Relaxed crystal structures

PbS (Pnma), relaxed in r2SCAN+rVV10:
{"group": "Pnma", "cell": {"a": 8.242, "b": 4.199, "c": 6.032}, "sites": [["Pb", "4c", 0.1074, 0.25, 0.7186], ["S", "4c", 0.1635, 0.25, 0.1632]]}

PbS (P213), relaxed in r2SCAN+rVV10:
{"group": "P2_13", "cell": {"a": 6.204}, "sites": [["Pb", "4a", 0.0565, 0.0565, 0.0565], ["S", "4a", 0.81, 0.81, 0.81]]}

PbS (I41/amd), relaxed in r2SCAN+rVV10:
{"group": "I4_1/amd", "origin": 2, "cell": {"a": 4.192, "c": 23.543}, "sites": [["Pb", "8e", 0, 0.25, 0.064], ["S", "8e", 0, 0.25, 0.1778]]}

PbS (R3), relaxed in r2SCAN+rVV10:
{"group": "R3", "cell": {"a": 12.574, "c": 3.847}, "sites": [["Pb", "9b", 0.8848, 0.105, 0.5], ["S", "9b", 0.1388, 0.9404, 0.016]]}
